Relaxed point defects in LiSbS2 (Pnma)

Each is one defect in a periodic cell, named by the atoms that it adds and removes. Nearby atoms may have rearranged, and its site needn't be the most stable one. Unless it was free, the lattice is the bulk crystal's, which may come from another functional.

One S vacancy (Li16S31Sb16, charge +2), relaxed in r2SCAN+rVV10:
63
Lattice="5.9629 -7.7326 0 5.9629 7.7326 0 0 0 15.2013" pbc="T T T"
Sb 7.602 -2.752 0.88
Sb 1.633 0.822 0.882
Sb 7.389 1.017 0.977
Sb 7.387 4.787 0.979
S 3.877 -2.946 1.214
S 9.841 1.018 1.212
S 3.978 0.994 1.361
S 3.985 4.807 1.359
S 1.065 -1.004 2.557
Li 4.553 -1.031 2.646
S 7.032 -0.925 2.556
Li 10.512 -0.897 2.647
Li 4.601 2.9 2.748
S 7.064 2.901 2.684
Li 9.596 2.901 2.687
S 4.198 -4.831 4.955
Li 1.514 -0.984 4.99
S 3.977 -0.98 4.97
Li 7.478 -0.945 4.99
S 9.94 -0.948 4.97
S 3.822 2.902 4.959
Li 7.645 2.901 5.102
Li 7.332 -4.832 5.167
S 6.818 0.981 6.297
S 6.819 4.821 6.297
S 6.849 -2.849 6.363
S 0.887 0.918 6.364
Sb 4.423 -2.871 6.641
Sb 10.387 0.947 6.642
Sb 4.39 0.976 6.594
Sb 4.391 4.831 6.595
Sb 1.547 -0.979 8.547
Sb 7.509 -0.967 8.544
Sb 7.52 -4.84 8.615
Sb 7.498 2.892 8.559
S 5.078 -0.962 8.822
S 11.043 -0.976 8.826
S 5.071 2.898 8.836
S 5.097 -4.835 8.883
Li 4.445 -2.878 10.162
S 7.954 -2.881 10.217
S 1.995 0.941 10.218
Li 10.404 0.94 10.162
Li 4.459 0.96 10.163
S 7.941 0.965 10.193
Li 4.455 4.834 10.164
S 7.945 4.825 10.192
Li 7.295 -2.97 12.495
Li 1.333 1.037 12.494
Li 7.501 0.996 12.522
Li 7.501 4.804 12.519
S 4.795 -2.81 12.606
S 10.76 0.878 12.605
S 5.022 0.955 12.566
S 5.021 4.84 12.567
S 8.108 -4.834 13.891
S 8.042 2.902 13.946
S 8.032 -1.169 14.116
S 2.064 -0.764 14.118
Sb 10.598 -1.021 14.2
Sb 4.632 -0.914 14.203
Sb 4.573 2.895 14.186
Sb 4.49 -4.835 14.332

One S vacancy (Li16S31Sb16, charge +1, atomic moments summing to 0.5 μB), relaxed in r2SCAN+rVV10:
63
Lattice="5.9629 -7.7326 0 5.9629 7.7326 0 0 0 15.2013" pbc="T T T"
Sb 7.521 -2.924 0.968
Sb 1.545 1.02 0.991
Sb 7.415 0.954 0.957
Sb 7.413 4.86 0.953
S 3.882 -2.911 1.255
S 3.94 0.992 1.314
S 9.846 0.983 1.253
S 3.948 4.808 1.319
Li 4.534 -0.997 2.625
S 7 -0.998 2.565
S 1.037 -0.929 2.567
Li 10.497 -0.93 2.627
Li 4.612 2.898 2.683
S 7.066 2.904 2.651
Li 9.58 2.902 2.651
S 4.186 -4.831 4.943
S 3.836 2.903 4.938
Li 1.504 -0.984 4.962
S 3.976 -0.973 4.97
S 9.937 -0.955 4.971
Li 7.466 -0.946 4.961
Li 7.606 2.902 5.036
Li 7.304 -4.832 5.071
S 6.85 -2.862 6.343
S 0.886 0.93 6.344
S 6.816 0.984 6.291
S 6.817 4.819 6.294
Sb 4.425 -2.876 6.637
Sb 4.386 0.983 6.589
Sb 10.386 0.953 6.634
Sb 4.387 4.828 6.592
Sb 7.529 -4.84 8.593
Sb 1.557 -0.98 8.556
Sb 7.518 -0.967 8.557
Sb 7.502 2.892 8.563
S 5.086 -0.968 8.836
S 11.05 -0.97 8.84
S 5.077 2.898 8.848
S 5.101 -4.836 8.868
Li 4.454 -2.896 10.195
S 7.952 -2.889 10.221
S 1.992 0.948 10.22
Li 4.463 0.961 10.192
S 7.94 0.964 10.211
Li 10.414 0.957 10.195
Li 4.46 4.833 10.192
S 7.942 4.825 10.209
S 4.887 -2.876 12.599
Li 7.364 -2.933 12.554
Li 7.494 0.948 12.576
S 10.85 0.94 12.599
Li 1.402 0.994 12.552
S 5.009 0.954 12.574
S 5.014 4.838 12.572
Li 7.501 4.845 12.574
S 8.108 -4.835 13.925
S 8.06 2.896 13.952
S 8.06 -1.083 14.061
S 2.095 -0.86 14.052
Sb 10.544 -1.009 14.224
Sb 4.575 -0.935 14.23
Sb 4.586 2.897 14.193
Sb 4.525 -4.833 14.265

One S vacancy (Li16S31Sb16, charge -1, atomic moments summing to 0.5 μB), loosely relaxed in r2SCAN+rVV10:
63
Lattice="5.9629 -7.7326 0 5.9629 7.7326 0 0 0 15.2013" pbc="T T T"
Sb 7.407 0.886 0.873
Sb 7.405 4.92 0.876
S 3.857 -2.888 1.287
S 3.84 0.978 1.288
S 9.821 0.964 1.281
S 3.831 4.823 1.281
Sb 7.326 -3.086 1.373
Sb 1.375 1.164 1.401
S 0.966 -1.023 2.639
Li 10.439 -0.986 2.59
Li 4.488 -0.944 2.596
S 6.939 -0.912 2.635
Li 4.577 2.904 2.58
S 7.021 2.902 2.566
Li 9.49 2.901 2.609
Li 7.276 -4.836 4.77
S 4.062 -4.832 4.949
S 3.857 2.9 4.92
Li 7.47 2.899 4.93
Li 1.465 -0.992 4.956
S 3.937 -0.965 4.978
S 9.899 -0.964 4.977
Li 7.427 -0.942 4.956
S 6.834 -2.918 6.267
S 0.869 0.982 6.27
S 6.798 0.992 6.282
S 6.798 4.805 6.284
Sb 4.425 -2.885 6.619
Sb 4.374 0.984 6.574
Sb 10.385 0.958 6.618
Sb 4.374 4.821 6.571
Sb 7.524 2.891 8.544
Sb 7.553 -4.842 8.579
Sb 1.578 -0.968 8.568
Sb 7.54 -0.98 8.569
S 5.129 -4.836 8.863
S 5.117 -0.979 8.861
S 11.08 -0.962 8.861
S 5.113 2.896 8.889
Li 4.518 -2.913 10.25
S 7.994 -2.899 10.209
S 2.033 0.954 10.209
S 7.999 0.959 10.183
Li 10.481 0.972 10.25
Li 4.513 4.839 10.248
S 7.998 4.828 10.183
Li 4.515 0.953 10.251
S 5.07 -2.914 12.579
S 5.016 0.964 12.605
Li 7.485 0.995 12.561
S 11.037 0.984 12.578
S 5.021 4.838 12.599
Li 7.493 4.809 12.565
Li 7.514 -2.883 12.668
Li 1.556 0.953 12.667
S 2.172 -1.029 13.902
S 8.134 -0.893 13.897
S 8.16 2.898 13.885
S 8.091 -4.831 13.954
Sb 4.633 -4.83 14.196
Sb 10.536 -0.976 14.247
Sb 4.572 -0.958 14.258
Sb 4.51 2.903 14.279

One Li vacancy (Li15S32Sb16, charge -1), relaxed in r2SCAN+rVV10:
63
Lattice="5.9629 -7.7326 0 5.9629 7.7326 0 0 0 15.2013" pbc="T T T"
Sb 7.367 -2.882 0.936
Sb 1.409 0.963 0.942
Sb 7.375 1.009 1.001
Sb 7.375 4.805 1
S 3.827 0.974 1.211
S 3.824 4.834 1.208
S 3.839 -2.859 1.287
S 9.801 0.933 1.285
Li 4.42 -4.831 2.599
S 6.904 -4.826 2.569
S 0.955 -0.967 2.613
S 6.917 -0.962 2.611
Li 10.411 -1.016 2.62
Li 4.448 -0.91 2.621
S 6.966 2.906 2.618
Li 7.536 -4.829 4.906
S 4.057 2.904 4.925
S 3.93 -4.828 5.002
Li 1.47 -0.973 4.967
Li 7.436 -0.956 4.966
S 9.908 -0.981 4.999
S 3.943 -0.946 4.998
Li 7.402 2.902 4.978
S 6.829 -2.905 6.302
S 0.866 0.977 6.302
S 6.825 0.962 6.352
S 6.823 4.842 6.356
Sb 4.411 -2.885 6.628
Sb 4.391 1.024 6.607
Sb 10.371 0.966 6.628
Sb 4.387 4.786 6.608
Sb 7.551 -4.839 8.567
Sb 1.567 -0.969 8.563
Sb 7.529 -0.972 8.565
Sb 7.54 2.892 8.566
S 5.126 -4.834 8.865
S 5.118 -0.988 8.903
S 11.082 -0.949 8.901
S 5.121 2.899 8.893
Li 4.495 -2.92 10.249
S 8.004 -2.912 10.204
S 2.042 0.975 10.203
S 7.983 0.964 10.21
Li 10.46 0.983 10.248
S 7.981 4.829 10.209
Li 4.516 0.957 10.26
Li 4.515 4.841 10.261
S 4.998 -2.906 12.592
Li 7.455 -2.905 12.578
Li 1.49 0.972 12.576
S 4.979 0.983 12.633
Li 7.441 0.984 12.592
S 10.958 0.969 12.591
S 4.979 4.812 12.634
Li 7.442 4.813 12.591
S 8.074 -4.834 13.934
S 2.102 -0.975 13.877
S 8.065 -0.957 13.879
S 8.101 2.899 13.936
Sb 4.577 -4.837 14.184
Sb 10.461 -1.021 14.31
Sb 4.498 -0.925 14.307
Sb 4.53 2.894 14.327

One Sb vacancy (Li16S32Sb15, charge -3), relaxed in r2SCAN+rVV10:
63
Lattice="5.9629 -7.7326 0 5.9629 7.7326 0 0 0 15.2013" pbc="T T T"
S 3.954 0.967 0.989
Sb 7.412 0.975 0.992
Sb 7.32 -3.06 1.082
Sb 7.322 5.011 1.077
S 3.819 -2.842 1.316
S 3.819 4.782 1.32
S 9.808 0.972 1.358
Li 4.564 -4.814 2.536
Li 10.539 -0.973 2.533
Li 4.439 -0.838 2.523
Li 4.443 2.774 2.521
S 6.938 -4.842 2.615
S 0.988 -0.938 2.613
S 6.898 -0.937 2.626
S 6.895 2.882 2.623
Li 7.394 -4.772 4.872
Li 1.431 -1.022 4.872
Li 7.41 -0.958 4.913
Li 7.407 2.895 4.911
S 3.925 -4.817 4.985
S 3.928 -0.95 4.993
S 9.891 -0.974 4.982
S 3.929 2.891 4.99
S 6.808 -2.882 6.338
S 0.848 0.969 6.274
S 6.797 0.969 6.322
S 6.808 4.819 6.336
Sb 4.382 -2.897 6.611
Sb 4.375 0.973 6.628
Sb 10.363 0.973 6.609
Sb 4.383 4.843 6.609
Sb 7.535 -4.848 8.566
Sb 1.573 -0.964 8.566
Sb 7.514 -0.972 8.575
Sb 7.516 2.893 8.574
S 11.071 -0.955 8.848
S 5.108 -4.846 8.85
S 5.101 -0.964 8.91
S 5.103 2.896 8.908
S 7.992 -2.912 10.18
S 2.01 0.963 10.213
S 7.986 0.964 10.208
S 7.993 4.837 10.181
Li 4.505 -2.939 10.272
Li 4.493 0.966 10.328
Li 10.462 0.965 10.262
Li 4.504 4.871 10.267
S 5.049 -2.988 12.535
S 5.044 4.919 12.528
Li 7.472 -2.901 12.64
S 4.984 0.965 12.64
Li 7.432 0.968 12.634
S 11.028 0.965 12.551
Li 7.466 4.831 12.639
Li 1.529 0.967 12.748
S 8.065 -4.799 13.905
S 2.109 -1 13.897
S 8.122 -0.946 13.853
S 8.122 2.88 13.857
Sb 10.53 -0.995 14.146
Sb 4.569 -4.818 14.153
Sb 4.471 -0.883 14.388
Sb 4.461 2.8 14.403

One Sb vacancy (Li16S32Sb15, charge -2, atomic moments summing to 0.7 μB), loosely relaxed in r2SCAN+rVV10:
63
Lattice="5.9629 -7.7326 0 5.9629 7.7326 0 0 0 15.2013" pbc="T T T"
S 4.422 0.962 0.995
Sb 7.359 -3.097 1.076
Sb 7.291 0.975 1.099
Sb 7.367 5.053 1.054
S 3.87 -2.868 1.262
S 9.768 0.975 1.321
S 3.864 4.812 1.272
Li 4.468 -0.908 2.546
Li 10.603 -0.948 2.55
Li 4.475 2.847 2.542
S 7.012 -4.898 2.586
Li 4.613 -4.83 2.56
S 1.088 -0.869 2.565
S 6.947 2.913 2.646
S 6.946 -0.967 2.654
Li 7.392 -4.774 4.878
Li 1.423 -1.017 4.868
S 3.955 -4.818 4.972
S 3.933 -0.956 4.976
Li 7.452 -0.951 4.958
S 9.928 -0.971 4.963
S 3.937 2.896 4.973
Li 7.442 2.885 4.954
S 6.809 -2.887 6.339
S 0.854 0.97 6.292
S 6.8 0.967 6.335
S 6.812 4.827 6.332
Sb 4.38 -2.889 6.609
Sb 4.372 0.972 6.609
Sb 10.364 0.972 6.606
Sb 4.385 4.836 6.604
Sb 7.511 -4.844 8.57
Sb 1.548 -0.964 8.569
Sb 7.509 -0.975 8.576
Sb 7.511 2.899 8.574
S 5.085 -4.842 8.849
S 11.048 -0.959 8.847
S 5.088 -0.965 8.896
S 5.089 2.901 8.889
Li 4.468 -2.924 10.236
S 7.95 -2.909 10.21
S 1.955 0.964 10.227
Li 4.43 0.97 10.244
S 7.976 0.967 10.21
S 7.952 4.836 10.209
Li 4.462 4.857 10.234
Li 10.455 0.965 10.254
S 4.965 -3.023 12.534
S 4.944 0.968 12.548
S 4.965 4.943 12.531
Li 7.398 0.967 12.597
S 10.931 0.962 12.591
Li 7.434 -2.926 12.664
Li 7.429 4.842 12.657
Li 1.465 0.962 12.75
S 8.027 -0.912 13.934
S 8.028 2.843 13.94
S 8.07 -4.831 13.96
S 2.113 -0.981 13.951
Sb 4.528 -0.984 14.222
Sb 10.466 -0.962 14.238
Sb 4.516 2.895 14.235
Sb 4.503 -4.856 14.252

One interstitial S atom (Li16S33Sb16, charge -2), relaxed in r2SCAN+rVV10:
65
Lattice="5.9629 -7.7326 0 5.9629 7.7326 0 0 0 15.2013" pbc="T T T"
S 4.069 4.828 0.776
Sb 1.266 0.956 0.888
Sb 7.233 0.979 0.895
Sb 7.38 4.834 0.908
S 3.832 -2.903 1.282
S 9.627 0.802 1.321
S 3.66 1.133 1.316
Sb 7.458 -2.905 1.489
S 6.52 -5.181 2.623
Li 4.104 -4.932 2.595
S 0.935 -1.013 2.556
Li 4.101 -0.869 2.589
S 6.517 -0.626 2.618
S 6.899 2.951 2.562
Li 10.322 -1.198 2.672
Li 4.362 3.125 2.676
S 8.702 -2.902 3.527
Li 7.583 -4.714 4.804
Li 7.58 -1.088 4.801
Li 1.392 -0.879 4.965
Li 7.346 2.816 4.968
S 3.903 -4.793 5.084
S 3.911 -1.003 5.082
S 10.066 -0.782 5.148
S 4.107 2.718 5.151
S 6.86 4.835 6.276
S 6.782 -2.898 6.427
S 6.88 0.856 6.403
S 0.916 1.078 6.399
Sb 4.357 -2.899 6.731
Sb 4.484 4.838 6.697
Sb 4.455 0.882 6.755
Sb 10.418 1.057 6.752
Sb 7.615 2.876 8.549
Sb 7.592 -4.804 8.56
Sb 1.653 -0.955 8.551
Sb 7.593 -1.009 8.561
S 11.155 -0.996 8.89
S 5.191 2.92 8.89
S 5.209 -4.786 9.01
S 5.211 -1.015 9.009
S 8.098 -2.905 10.242
S 2.098 0.932 10.176
Li 4.542 0.946 10.213
S 8.059 0.994 10.174
Li 10.502 0.979 10.207
S 8.059 4.83 10.188
Li 4.539 -2.901 10.326
Li 4.565 4.828 10.25
S 5.051 0.84 12.499
Li 1.52 0.953 12.538
Li 7.489 0.966 12.541
S 11.008 1.079 12.493
Li 7.487 4.83 12.547
S 5.062 -2.906 12.643
Li 7.499 -2.902 12.61
S 5.041 4.826 12.559
S 8.061 -4.865 13.836
S 2.166 -0.989 13.849
S 8.059 -0.943 13.848
S 8.129 2.914 13.843
Sb 4.571 -4.879 14.186
Sb 10.461 -0.987 14.193
Sb 4.573 -0.941 14.192
Sb 4.498 2.897 14.192

One interstitial Li atom (Li17S32Sb16, charge +1), relaxed in r2SCAN+rVV10:
65
Lattice="5.9629 -7.7326 0 5.9629 7.7326 0 0 0 15.2013" pbc="T T T"
Sb 7.391 -2.896 0.851
Sb 7.4 4.836 0.948
Sb 1.466 0.975 0.985
Sb 7.427 0.969 0.983
S 3.862 -2.899 1.252
S 3.888 0.951 1.269
S 9.851 0.981 1.266
S 3.814 4.832 1.418
Li 4.474 -4.816 2.634
S 6.951 -4.774 2.612
S 1.035 -0.967 2.612
Li 4.478 -0.983 2.635
S 6.952 -1.02 2.608
Li 10.54 -0.878 2.625
Li 4.583 2.809 2.624
S 7.003 2.904 2.614
Li 8.634 -2.923 3.653
Li 7.311 -4.973 5.02
S 3.956 -4.858 4.997
Li 1.489 -1.002 4.979
S 9.842 -1.017 4.968
S 3.952 -0.944 4.996
Li 7.318 -0.827 5.018
Li 7.455 2.935 4.982
S 3.878 2.951 4.966
S 6.829 -2.902 6.224
S 0.817 0.892 6.338
S 6.779 1.037 6.334
S 6.798 4.832 6.345
Sb 4.415 -2.898 6.602
Sb 4.371 0.953 6.673
Sb 10.334 0.978 6.673
Sb 4.377 4.836 6.657
Sb 7.524 -4.861 8.55
Sb 1.544 -0.989 8.57
Sb 7.524 -0.956 8.55
Sb 7.509 2.909 8.572
S 5.084 -4.861 8.81
S 5.084 -0.946 8.809
S 11.05 -0.974 8.889
S 5.087 2.897 8.889
Li 4.485 -2.904 10.197
S 7.915 -2.905 10.174
S 7.965 0.942 10.2
S 1.999 0.979 10.201
Li 4.476 0.967 10.233
Li 10.442 0.957 10.234
Li 4.438 4.827 10.229
S 7.976 4.828 10.215
S 4.98 -2.903 12.59
Li 7.461 -2.904 12.554
Li 7.478 0.948 12.58
S 10.967 0.949 12.606
Li 1.515 0.978 12.581
S 5.005 0.975 12.604
S 5.011 4.827 12.579
Li 7.484 4.829 12.584
S 8.093 2.879 13.948
S 8.118 -4.815 13.953
S 2.128 -0.952 13.95
S 8.118 -0.992 13.953
Sb 10.554 -0.967 14.212
Sb 4.59 2.887 14.214
Sb 4.554 -4.83 14.255
Sb 4.554 -0.982 14.253

One interstitial Sb atom (Li16S32Sb17, charge +5), loosely relaxed in r2SCAN+rVV10:
65
Lattice="5.9629 -7.7326 0 5.9629 7.7326 0 0 0 15.2013" pbc="T T T"
Sb 7.453 -2.934 0.542
Sb 7.426 4.795 0.934
Sb 1.647 0.842 0.972
Sb 7.604 1.019 0.955
S 3.909 -2.93 1.156
S 10.005 0.984 1.248
S 4.045 0.885 1.265
S 3.771 4.816 1.613
S 7.002 -4.742 2.626
S 6.973 -1.107 2.618
S 1.175 -1.038 2.595
Li 10.707 -0.817 2.644
Li 4.736 2.71 2.638
S 7.136 2.898 2.586
Li 4.371 -4.784 2.653
Li 4.361 -1.081 2.662
Sb 8.403 -2.906 3.791
Li 6.39 -5.002 4.936
S 9.77 -1.109 4.877
Li 6.429 -0.745 4.936
S 3.86 3.076 4.887
S 3.938 -4.851 5.05
Li 1.487 -0.958 4.986
S 3.953 -0.886 5.049
Li 7.429 2.951 4.983
S 6.838 -2.879 6.138
S 0.808 0.925 6.343
S 6.763 1.069 6.353
S 6.839 4.865 6.356
Sb 4.363 -2.867 6.511
Sb 4.443 4.867 6.727
Sb 4.425 0.911 6.957
Sb 10.402 1.083 6.953
Sb 7.594 -4.868 8.509
Sb 7.584 -0.887 8.506
Sb 1.588 -0.984 8.559
Sb 7.544 2.964 8.554
S 5.1 -4.903 8.779
S 5.097 -0.853 8.785
S 11.069 -0.959 8.861
S 5.103 2.939 8.866
S 7.794 -2.875 10.122
Li 4.489 -2.877 10.191
S 2.013 1.023 10.168
S 7.975 0.955 10.162
Li 4.322 4.854 10.231
S 7.984 4.857 10.186
Li 10.446 0.931 10.3
Li 4.489 1.047 10.304
Li 7.334 -2.93 12.464
Li 7.496 0.877 12.537
Li 1.541 0.997 12.545
S 5.142 4.797 12.488
S 4.815 -2.928 12.613
S 11.005 0.876 12.632
S 5.034 0.998 12.637
Li 7.673 4.803 12.598
S 8.202 -4.774 13.986
S 8.204 -1.086 13.976
S 2.142 -0.864 14.047
S 8.107 2.74 14.036
Sb 10.689 -1.047 14.137
Sb 4.726 2.918 14.145
Sb 4.608 -4.871 14.319
Sb 4.609 -1 14.321

One interstitial Sb atom (Li16S32Sb17, charge +3), loosely relaxed in r2SCAN+rVV10:
65
Lattice="5.9629 -7.7326 0 5.9629 7.7326 0 0 0 15.2013" pbc="T T T"
Sb 1.458 1.006 0.726
Sb 7.417 0.958 0.728
Sb 7.519 4.839 0.831
Sb 7.279 -2.89 0.912
S 3.954 -2.896 1.185
S 9.785 0.993 1.245
S 3.823 0.95 1.25
S 3.746 4.847 1.308
S 6.913 -4.854 2.509
S 6.904 -0.927 2.507
Li 4.421 -4.823 2.606
S 1.104 -1.047 2.621
Li 4.408 -0.968 2.609
S 7.055 2.985 2.606
Li 9.345 -0.828 2.659
Li 3.403 2.786 2.651
Sb 5.473 4.848 3.692
Li 7.271 -4.826 4.947
Li 7.256 -0.996 4.947
Li 7.694 2.73 4.948
S 4.136 -4.821 5.016
S 4.139 -1.005 5.017
S 9.858 -1.002 5.043
Li 1.742 -0.818 4.965
S 3.903 2.915 5.046
S 6.73 4.824 5.984
S 0.939 0.955 6.347
S 6.9 0.96 6.348
S 6.872 -2.911 6.399
Sb 4.447 -2.914 6.715
Sb 4.484 0.911 6.67
Sb 10.45 0.996 6.67
Sb 4.374 4.815 6.895
Sb 7.572 -4.846 8.489
Sb 7.569 -0.999 8.488
Sb 1.687 -1.003 8.63
Sb 7.649 2.898 8.616
S 5.152 -4.893 8.843
S 5.151 -0.943 8.846
S 5.192 2.965 8.814
S 5.195 6.674 8.823
S 2.092 0.908 10.148
S 8.04 0.996 10.149
Li 4.57 -2.918 10.231
S 7.986 -2.917 10.161
Li 10.503 0.908 10.221
Li 4.556 0.992 10.217
Li 4.487 4.817 10.29
S 8.066 4.812 10.271
Li 1.541 0.926 12.495
Li 7.491 1.021 12.493
S 5.083 -2.895 12.586
Li 7.555 -2.895 12.556
S 10.997 0.925 12.589
S 5.025 1.021 12.594
Li 7.367 4.841 12.568
S 4.904 4.836 12.652
S 2.167 -0.963 13.897
S 8.129 2.907 13.892
S 8.087 -4.902 13.977
S 8.089 -0.886 13.964
Sb 4.601 -4.814 14.189
Sb 4.6 -0.977 14.192
Sb 10.542 -0.928 14.268
Sb 4.58 2.875 14.271

One interstitial Sb atom (Li16S32Sb17, charge +4, atomic moments summing to 0.7 μB), loosely relaxed in r2SCAN+rVV10:
65
Lattice="5.9629 -7.7326 0 5.9629 7.7326 0 0 0 15.2013" pbc="T T T"
Sb 7.418 -2.94 0.622
Sb 1.58 0.869 0.946
Sb 7.545 0.993 0.938
Sb 7.431 4.797 0.9
S 3.908 -2.929 1.168
S 3.986 0.907 1.238
S 9.952 0.968 1.235
S 3.772 4.81 1.617
Li 4.349 -4.814 2.645
S 6.961 -4.806 2.574
S 1.167 -1.03 2.575
Li 4.339 -1.042 2.648
S 6.943 -1.05 2.573
Li 10.703 -0.821 2.619
Li 4.731 2.707 2.616
S 7.128 2.895 2.569
Sb 8.45 -2.903 3.847
Li 6.375 -4.949 4.934
S 9.942 -1.068 4.924
Li 6.403 -0.792 4.933
S 4.034 3.03 4.937
Li 1.453 -0.955 4.977
Li 7.403 2.944 4.977
S 3.927 -4.833 5.061
S 3.936 -0.902 5.06
S 6.773 -2.873 6.248
S 0.809 0.949 6.329
S 6.768 1.04 6.343
S 6.896 4.863 6.397
Sb 4.318 -2.864 6.612
Sb 4.498 4.868 6.749
Sb 4.403 0.953 6.876
Sb 10.375 1.051 6.876
Sb 7.564 -4.851 8.509
Sb 7.55 -0.898 8.512
Sb 1.601 -0.968 8.578
Sb 7.561 2.949 8.578
S 5.089 -4.897 8.79
S 5.083 -0.861 8.805
S 11.081 -0.962 8.864
S 5.117 2.94 8.871
S 7.831 -2.877 10.13
Li 4.529 -2.88 10.198
S 7.972 0.949 10.185
S 2.005 1.034 10.184
Li 4.343 4.855 10.225
S 8.016 4.858 10.192
Li 10.443 0.933 10.285
Li 4.478 1.044 10.286
Li 7.397 -2.929 12.482
S 5.116 4.797 12.491
S 4.91 -2.931 12.61
Li 7.508 0.885 12.556
S 11.015 0.873 12.626
Li 1.554 0.986 12.558
S 5.043 0.999 12.626
Li 7.631 4.803 12.577
S 8.193 -4.781 13.977
S 8.198 -1.078 13.971
S 2.161 -0.917 13.985
S 8.126 2.788 13.983
Sb 10.671 -1.041 14.15
Sb 4.705 2.905 14.156
Sb 4.608 -4.868 14.298
Sb 4.606 -1.004 14.299

S in place of one Li atom (Li15S33Sb16, charge +1), loosely relaxed in r2SCAN+rVV10:
64
Lattice="5.9629 -7.7326 0 5.9629 7.7326 0 0 0 15.2013" pbc="T T T"
Sb 7.489 0.829 0.822
Sb 7.329 -2.881 0.86
Sb 7.552 5.002 0.865
S 9.756 -2.712 0.973
Sb 1.464 1.09 1.123
S 9.877 0.947 1.226
S 3.911 -2.914 1.417
S 4.04 0.896 1.398
S 4.994 2.718 2.056
S 7.045 -1.033 2.538
Li 10.395 -1.011 2.644
S 0.989 -0.885 2.599
Li 4.549 -4.879 2.712
S 7.04 -4.723 2.654
Li 4.614 -1.051 2.802
S 6.886 2.422 2.815
S 3.817 -4.835 4.979
Li 1.444 -0.963 5.008
S 9.878 -0.992 4.996
S 3.902 -0.918 5.039
Li 7.419 -0.945 4.991
Li 7.558 -4.815 5.061
S 4.042 2.913 5.093
Li 7.27 2.877 5.181
S 6.77 -2.888 6.291
S 0.806 0.978 6.288
S 6.778 0.919 6.433
S 6.776 4.874 6.392
Sb 4.356 -2.881 6.631
Sb 10.315 0.966 6.612
Sb 4.344 1.006 6.726
Sb 4.347 4.838 6.706
Sb 1.526 -0.964 8.545
Sb 7.494 -0.979 8.535
Sb 7.505 -4.845 8.572
Sb 7.519 2.894 8.571
S 5.081 -4.831 8.842
S 5.084 -1.016 8.892
S 11.049 -0.928 8.915
S 5.097 2.897 8.916
Li 4.456 -2.926 10.169
S 7.955 -2.925 10.198
Li 4.437 0.921 10.157
S 1.991 0.971 10.215
S 7.962 0.961 10.185
Li 10.414 1.008 10.182
Li 4.433 4.847 10.166
S 7.972 4.847 10.198
Li 7.455 -2.947 12.515
S 4.926 0.877 12.53
S 10.945 1.05 12.545
Li 7.411 1.06 12.481
S 5.004 4.849 12.525
Li 7.483 4.84 12.525
S 4.982 -2.892 12.553
Li 1.465 0.978 12.55
S 8.067 -0.886 13.796
S 8.068 -4.864 13.915
S 8.092 2.951 13.969
S 2.144 -1.041 14.134
Sb 4.541 2.956 14.117
Sb 4.577 -4.856 14.203
Sb 4.672 -1.008 14.151
Sb 10.488 -0.957 14.19

S in place of one Li atom (Li15S33Sb16, charge +3), loosely relaxed in r2SCAN+rVV10:
64
Lattice="5.9629 -7.7326 0 5.9629 7.7326 0 0 0 15.2013" pbc="T T T"
Sb 7.416 0.779 0.799
Sb 7.422 5.061 0.808
Sb 7.392 -2.934 0.932
Sb 1.431 1.041 0.933
S 3.902 0.874 1.13
S 3.896 4.951 1.115
S 3.816 -2.9 1.305
S 9.77 1.002 1.304
Li 4.591 -4.816 2.605
S 7.072 -4.812 2.596
Li 4.516 -0.983 2.641
S 6.985 -1.031 2.552
S 1.021 -0.863 2.556
Li 10.471 -0.926 2.633
S 6.537 2.907 2.814
S 4.529 2.908 3.001
S 3.962 -4.854 4.915
Li 7.517 -1.046 4.949
Li 1.563 -0.929 4.947
S 4.023 2.877 4.948
Li 7.399 -4.851 4.973
S 4.034 -1.024 5.015
S 9.992 -0.954 5.01
Li 7.463 2.876 5.067
S 6.867 -2.953 6.348
S 6.932 0.896 6.313
S 0.906 0.978 6.342
S 6.932 4.856 6.302
Sb 4.428 -2.995 6.586
Sb 10.393 1.015 6.582
Sb 4.573 0.738 6.767
Sb 4.577 5.02 6.764
Sb 7.509 -4.866 8.507
Sb 1.652 -1.013 8.565
Sb 7.611 -0.983 8.563
Sb 7.56 2.866 8.584
S 5.088 -4.856 8.829
S 11.072 -1.084 8.76
S 5.106 -0.897 8.765
S 5.123 2.875 8.853
Li 4.519 -2.924 10.21
S 7.859 -2.888 10.203
S 1.902 0.895 10.203
S 8.002 0.931 10.192
Li 4.379 0.981 10.236
Li 10.475 0.952 10.209
Li 4.372 4.769 10.23
S 8.004 4.812 10.193
Li 7.395 1.049 12.502
Li 7.388 4.791 12.504
S 4.942 -2.9 12.608
Li 7.402 -2.889 12.573
S 4.912 0.932 12.582
Li 1.433 0.983 12.57
S 10.902 0.996 12.6
S 4.904 4.896 12.577
S 8.079 -4.824 13.917
S 2.062 -1.059 13.983
S 8.013 -0.845 13.962
S 8.028 2.922 13.955
Sb 4.495 -4.823 14.247
Sb 4.543 -0.958 14.221
Sb 10.486 -0.946 14.215
Sb 4.541 2.916 14.219
